Relaxed structures: P63/mmc Be(10-10) on I-42d CuBS2(110)

4 cells of Be(10-10) on 1 of CuBS2(110), with [2-423] along [1-11]; the film is strained by −0.4% and −1.6% in the plane and +0.1% along its normal. The learned potential PET-MAD placed the film on the substrate, for up to three pairs of terminations. DFT then relaxed up to 6 Å on each side of the interface, with the rest of the substrate held and the rest of the film rigid, and the same atoms of each slab alone.

The interface (11 B, 48 Be, 11 Cu and 22 S atoms), relaxed in r2SCAN+rVV10:
92
Lattice="5.7163 0 0 -1.3877 5.5453 0 0 0 43.2" pbc="T T F"
S 1.771 0.598 6.572
S 4.419 3.591 7.197
Cu 2.413 2.559 7.36
B -0.969 5.457 7.502
Cu 2.653 0.029 8.599
S 4.896 0.784 8.598
B -0.667 2.723 8.794
S 1.162 3.326 9.018
S 4.027 3.298 10.37
B 2.168 2.778 10.568
Cu 4.332 5.52 10.57
S 2.088 0.84 10.722
S 1.391 3.612 12.13
B 2.858 0 12.316
Cu -0.694 2.773 12.316
S 4.714 0.547 12.502
S 1.856 0.547 13.889
B 0 0 14.075
Cu 2.164 2.773 14.075
S 4.249 3.612 14.261
S 4.943 0.84 15.648
Cu 2.858 0 15.833
B -0.694 2.773 15.833
S 1.162 3.319 16.019
S 4.02 3.319 17.406
Cu 0 0 17.592
B 2.164 2.773 17.592
S 2.085 0.84 17.778
S 1.391 3.612 19.165
B 2.858 0 19.351
Cu -0.694 2.773 19.351
S 4.714 0.547 19.537
S 1.836 0.576 20.892
B 4.328 5.527 21.116
Cu 2.15 2.806 21.157
S 4.261 3.593 21.281
S 4.966 0.807 22.707
Cu 1.504 5.528 22.736
B -0.641 2.74 22.818
S 1.156 3.366 23.13
S 4.014 3.236 24.384
S 1.964 0.815 24.605
B 2.161 2.686 24.663
Cu 4.13 5.47 25.022
Be 4.755 2.733 26.319
Be 2.628 0.028 26.4
Be 0.835 1.334 26.425
Be 2.956 4.13 26.438
Be 1.008 3.464 26.909
Be 4.582 0.667 27.028
Be -0.726 4.793 27.128
Be 2.855 2.056 27.151
Be 1.715 0.691 28.34
Be -0.054 2.086 28.317
Be 2.099 4.835 28.332
Be 3.885 3.459 28.363
Be 3.694 1.382 29.023
Be 1.925 2.768 28.97
Be 0.13 4.154 29.025
Be 4.08 5.535 28.98
Be 0.841 1.383 30.282
Be 4.784 2.761 30.327
Be 2.998 4.149 30.303
Be 1.233 5.531 30.314
Be 4.586 0.685 30.957
Be 2.81 2.071 30.957
Be 1.034 3.457 30.957
Be -0.742 4.844 30.957
Be 1.728 0.685 32.263
Be -0.048 2.071 32.263
Be 3.892 3.457 32.263
Be 2.116 4.844 32.263
Be 3.696 1.381 32.88
Be 1.92 2.767 32.88
Be 0.144 4.153 32.88
Be 4.084 5.54 32.88
Be 0.839 1.38 34.209
Be 4.779 2.767 34.209
Be 3.003 4.153 34.209
Be 1.227 5.539 34.209
Be 4.587 0.685 34.811
Be 2.811 2.072 34.811
Be 1.035 3.458 34.811
Be -0.741 4.844 34.811
Be 1.733 0.686 36.159
Be -0.043 2.072 36.159
Be 3.897 3.459 36.159
Be 2.121 4.845 36.159
Be 3.702 1.379 36.716
Be 1.927 2.765 36.716
Be 0.15 4.152 36.716
Be 4.091 5.538 36.716

The slab of I-42d CuBS2(110) alone (11 B, 11 Cu and 22 S atoms), relaxed in r2SCAN+rVV10:
44
Lattice="5.7163 0 0 -1.3877 5.5453 0 0 0 32" pbc="T T F"
S 1.771 0.598 6.738
S 4.419 3.591 7.363
Cu 2.413 2.559 7.526
B -0.969 5.457 7.668
Cu 2.653 0.029 8.765
S 4.896 0.784 8.764
B -0.667 2.723 8.961
S 1.162 3.326 9.185
S 4.027 3.298 10.537
B 2.168 2.778 10.734
Cu 4.332 5.52 10.737
S 2.088 0.84 10.888
S 1.391 3.612 12.296
B 2.858 0 12.482
Cu -0.694 2.773 12.482
S 4.714 0.547 12.668
S 1.856 0.547 14.055
B 0 0 14.241
Cu 2.164 2.773 14.241
S 4.249 3.612 14.427
S 4.943 0.84 15.814
Cu 2.858 0 16
B -0.694 2.773 16
S 1.162 3.319 16.186
S 4.02 3.319 17.573
Cu 0 0 17.758
B 2.164 2.773 17.758
S 2.085 0.84 17.944
S 1.391 3.612 19.331
B 2.858 0 19.517
Cu -0.694 2.773 19.517
S 4.714 0.547 19.703
S 1.857 0.538 21.119
Cu 2.179 2.773 21.267
B 4.32 5.531 21.267
S 4.263 3.603 21.456
S 4.931 0.836 22.824
B -0.641 2.769 23.033
S 1.199 3.385 23.231
Cu 2.769 0.188 23.284
B 2.353 2.372 24.319
Cu -1.133 5.367 24.5
S 4.079 3.158 24.631
S 2.001 0.916 25.295

The strained slab of P63/mmc Be(10-10) alone (48 Be atoms), relaxed in r2SCAN+rVV10:
48
Lattice="5.7163 0 0 -1.3877 5.5453 0 0 0 24" pbc="T T F"
Be 0.834 1.376 6.922
Be 4.774 2.762 6.922
Be 2.998 4.149 6.922
Be 1.222 5.535 6.922
Be 4.58 0.683 7.434
Be 2.804 2.069 7.434
Be 1.028 3.455 7.434
Be -0.748 4.842 7.434
Be 1.723 0.683 8.808
Be -0.054 2.069 8.808
Be 3.887 3.455 8.808
Be 2.111 4.842 8.808
Be 3.693 1.376 9.368
Be 1.917 2.762 9.368
Be 0.141 4.148 9.368
Be 4.081 5.535 9.368
Be 0.835 1.376 10.726
Be 4.775 2.762 10.726
Be 2.999 4.148 10.726
Be 1.223 5.535 10.726
Be 4.581 0.682 11.347
Be 2.805 2.069 11.347
Be 1.029 3.455 11.347
Be -0.747 4.841 11.347
Be 1.723 0.682 12.654
Be -0.053 2.069 12.654
Be 3.887 3.455 12.654
Be 2.111 4.841 12.654
Be 3.691 1.378 13.27
Be 1.915 2.764 13.27
Be 0.139 4.151 13.27
Be 4.079 5.537 13.27
Be 0.833 1.378 14.6
Be 4.774 2.764 14.6
Be 2.998 4.151 14.6
Be 1.222 5.537 14.6
Be 4.582 0.683 15.202
Be 2.806 2.069 15.202
Be 1.03 3.455 15.202
Be -0.746 4.842 15.202
Be 1.728 0.683 16.55
Be -0.049 2.07 16.55
Be 3.892 3.456 16.55
Be 2.116 4.842 16.55
Be 3.697 1.377 17.107
Be 1.921 2.763 17.107
Be 0.145 4.149 17.107
Be 4.085 5.535 17.107
